Relaxed surfaces of Ta3C2B (Pmmm)

Miller indices refer to the conventional cell with roughly a = 3.2 Å, b = 3.1 Å, c = 26.9 Å. A slab's termination, or an adsorbate's site, needn't be the most stable one. Unless it was free, the lattice is the bulk crystal's, which may come from another functional.

A (001) slab (4 B, 8 C and 12 Ta atoms), relaxed in r2SCAN with the first 16 atoms held:
24
Lattice="3.1393 0 0 0 3.1844 0 0 0 39.6279" pbc="T T F"
Ta 0 1.592 11.835
C 1.57 0 11.878
Ta 1.57 0 13.992
B 0 1.592 14.814
B 1.57 1.592 15.799
Ta 0 0 16.581
Ta 1.57 1.592 18.651
C 0 0 18.755
Ta 0 0 20.921
C 1.57 1.592 20.921
C 0 0 23.087
Ta 1.57 1.592 23.191
Ta 0 0 25.261
B 1.57 1.592 26.043
B 0 1.592 27.028
Ta 1.57 0 27.85
C 1.57 0 7.381
Ta 0 1.592 7.587
Ta 1.57 0 9.732
C 0 1.592 9.656
Ta 0 1.592 29.889
C 1.57 0 30.025
Ta 1.57 0 32.038
C 0 1.592 32.172
